Relaxed surfaces of Cu3AsSe3S (Cm)

Miller indices refer to the conventional cell with roughly a = 7.8 Å, b = 7.8 Å, c = 6.7 Å, beta = 125.3°. A slab's termination, or an adsorbate's site, needn't be the most stable one. Unless it was free, the lattice is the bulk crystal's, which may come from another functional.

A (20-1) slab (3 As, 9 Cu, 3 S and 9 Se atoms), relaxed in r2SCAN with the first 8 atoms held:
24
Lattice="6.7 0 0 -2.1721 6.3382 0 0 0 23.8751" pbc="T T F"
As 2.233 3.191 10.94
Se -0.069 2.399 10.996
Se 2.236 5.626 10.996
Cu -2.158 6.328 11.076
Se 3.392 2.363 12.931
Cu -1.114 3.315 12.935
S -1.083 5.56 12.922
Cu 1.031 6.317 12.935
Se -0.083 2.361 7.047
Se 2.267 5.651 7.047
As -2.106 6.291 6.988
Cu 1.958 3.387 7.667
Cu 3.325 0.123 8.984
Cu 5.489 3.153 8.984
S 3.379 2.372 9.071
Se -1.094 5.568 9.094
As 6.674 0.019 14.792
Se 0.083 2.477 14.85
Se 2.212 5.456 14.85
Cu 2.432 3.049 15.102
Cu 3.037 0.347 16.271
Cu 5.184 3.353 16.271
Se -1.123 5.589 16.753
S 3.42 2.343 16.941

A (20-1) slab (3 As, 9 Cu, 3 S and 9 Se atoms), relaxed in r2SCAN with the first 8 atoms held:
24
Lattice="6.7 0 0 -2.1721 6.3382 0 0 0 23.903" pbc="T T F"
Se 3.392 2.363 10.949
S -1.083 5.56 10.94
Cu -1.114 3.315 10.953
Cu 1.031 6.317 10.953
As 6.69 0.007 12.827
Se -0.007 2.442 12.884
Se 2.216 5.553 12.884
Cu 2.299 3.144 12.963
Se -1.07 5.551 6.838
S 3.293 2.434 7.237
Cu 2.918 0.305 7.643
Cu 5.185 3.479 7.643
Cu -1.981 6.201 8.906
Se -0.062 2.311 9.024
As 2.209 3.208 8.997
Se 2.322 5.647 9.024
S 3.339 2.401 14.803
Se -0.969 5.479 14.785
Cu 3.406 0.122 14.918
Cu 5.517 3.077 14.918
Cu 6.366 0.238 16.218
Se 0.059 2.465 16.85
As 2.414 3.062 16.821
Se 2.215 5.483 16.85

A (221) slab (6 As, 18 Cu, 6 S and 18 Se atoms), relaxed in r2SCAN with the first 16 atoms held:
48
Lattice="5.4904 0 0 0.1215 15.4379 0 0 0 24.02" pbc="T T F"
Cu 2.834 9.643 10.948
Cu 2.628 1.821 11.05
Se 1.366 3.845 11.001
Se 1.376 11.528 11.037
As 2.749 13.539 11.027
S 1.304 0.007 11.051
Cu 2.785 5.79 11.134
Se 1.371 7.756 11.09
Se 4.154 9.62 12.94
Cu 0.132 15.418 12.886
Se 4.043 1.866 12.976
As 5.416 3.877 12.965
S 4.092 5.783 12.989
Cu 5.416 7.597 12.988
Se 4.16 13.531 13.028
Cu 5.573 11.566 13.072
As 2.842 1.996 7.012
Se 1.508 11.633 7.041
Se 1.241 0.203 7.069
S 1.393 3.72 7.158
Se 1.245 7.711 7.166
Cu 2.398 13.656 7.633
Cu 2.251 5.647 7.712
Cu 2.409 9.674 7.827
Cu 0.144 11.501 8.934
Cu 0.08 3.781 8.961
Cu 0.04 0.07 9.147
Se 4.103 5.67 9.123
As 5.407 7.746 9.105
S 4.175 9.742 9.119
Se 4.246 13.504 9.054
Se 4.048 1.956 9.166
Se 1.381 7.565 14.915
As 2.644 9.696 14.877
S 1.455 11.677 14.87
Se 1.409 15.379 14.875
Cu 2.725 1.836 14.995
Se 1.408 3.875 14.962
Cu 3 5.742 15.008
Cu 2.833 13.469 15.052
Cu 5.188 11.673 16.155
Cu 4.987 7.664 16.271
Cu 5.036 3.64 16.373
S 4.058 1.73 16.814
Se 3.981 9.737 16.807
As 0.045 0.051 16.996
Se 4.201 5.663 17.018
Se 4.179 13.587 16.997

A (010) slab (3 As, 9 Cu, 3 S and 9 Se atoms), relaxed in r2SCAN with the first 8 atoms held:
24
Lattice="6.6646 0 0 -2.2126 6.3311 0 0 0 23.9793" pbc="T T F"
As 0.051 0.137 10.965
S 2.246 0.89 10.965
Cu 2.243 3.16 10.965
Se 4.507 4.02 10.965
Cu 3.281 0.135 12.81
Se 5.533 0.912 12.948
Se 1.094 4.077 12.876
Cu 5.507 3.301 13.015
As 2.211 3.412 6.94
Se 2.359 0.979 6.998
S 4.395 4.013 7.082
Cu -1.846 6.153 7.547
Cu -1.128 3.335 8.883
Cu 3.232 0.145 9.049
Se 5.494 0.946 8.984
Se 1.149 4.066 9.055
Se 2.19 0.859 14.811
S 4.429 4.133 14.825
As 2.256 3.314 14.867
Cu 6.538 0.099 15.078
Cu -0.956 2.917 16.142
Cu 3.857 0.089 16.232
Se 1.074 4.129 16.733
Se 5.785 0.858 17.167

A (22-3) slab (6 As, 18 Cu, 6 S and 18 Se atoms), relaxed in r2SCAN with the first 16 atoms held:
48
Lattice="5.4904 0 0 -0.0192 15.5109 0 0 0 23.9339" pbc="T T F"
As 2.628 1.855 10.936
Se 4.038 3.856 10.929
Se 4.007 7.682 11.017
Cu 2.714 9.717 10.965
S 4.022 11.573 10.959
Cu 2.729 13.409 10.973
Se 4.048 15.402 10.981
Cu 2.593 5.757 11.075
Se 1.254 1.879 12.947
Cu 5.452 3.914 12.894
S 1.269 5.77 12.889
Cu 5.466 7.606 12.903
Se 1.295 9.599 12.911
As 5.346 11.563 12.865
Se 1.266 13.564 12.859
Cu 5.311 15.464 13.005
As 2.492 13.519 6.947
Se 3.939 3.702 6.963
Se 4.06 11.695 7.013
Se 4.057 15.335 7.014
S 4.18 7.731 7.272
Cu 3.218 5.754 7.649
Cu 2.937 1.748 7.659
Cu 3.162 9.669 7.676
Cu 5.314 3.673 8.858
S 1.228 1.873 9.045
Se 1.32 5.606 9.018
Se 1.276 9.774 9.024
Cu 5.433 15.48 8.983
As 5.477 7.687 9.058
Cu 5.256 11.663 9.059
Se 1.301 13.501 9.095
Se 3.967 3.668 14.785
As 2.66 5.735 14.771
Se 3.981 7.827 14.808
S 4.018 15.444 14.808
Cu 2.609 1.665 14.929
Se 3.895 11.601 14.88
Cu 2.609 13.676 14.881
Cu 2.413 9.681 15.056
Cu 0.275 3.735 16.214
Cu 0.348 7.786 16.225
Cu 0.269 11.639 16.303
Se 1.373 5.732 16.745
Se 1.209 1.723 16.845
S 1.076 9.717 16.806
Se 1.237 13.67 16.85
As 5.091 15.425 16.875

A (10-1) slab (4 As, 12 Cu, 4 S and 12 Se atoms), relaxed in r2SCAN with the first 16 atoms held:
32
Lattice="6.7066 0 0 0 7.7894 0 0 0 24.4382" pbc="T T F"
As 6.594 3.895 10.216
Cu 0.011 0 10.295
Cu 3.209 1.845 10.312
Cu 3.209 5.945 10.312
S 2.155 0 11.04
Se 2.2 3.895 11.02
Se 5.473 1.912 11.077
Se 5.473 5.878 11.077
As 2.141 0 13.361
Cu 2.265 3.895 13.44
Cu 5.463 2.05 13.458
Cu 5.463 5.74 13.458
Se 4.454 0 14.166
Se 1.02 1.983 14.223
S 4.409 3.895 14.186
Se 1.02 5.806 14.223
As 4.36 0 6.791
Cu 0.99 1.981 7.622
Cu 4.493 3.895 7.633
Cu 0.99 5.809 7.622
Se 6.547 0 7.845
S 6.679 3.895 7.832
Se 3.286 1.906 7.87
Se 3.286 5.884 7.87
As 4.395 3.895 16.51
Cu 4.566 0 16.62
Cu 1.019 1.835 16.637
Cu 1.019 5.955 16.637
S 6.677 0 17.214
Se 6.656 3.895 17.275
Se 3.316 1.952 17.379
Se 3.316 5.837 17.379
